Relaxed crystal structures

Ni2TiIn (Fm-3m), relaxed in revTPSS:
{"group": "Fm-3m", "cell": {"a": 6.032}, "sites": [["Ni", "8c", 0.25, 0.25, 0.25], ["Ti", "4a", 0, 0, 0], ["In", "4b", 0.5, 0.5, 0.5]]}
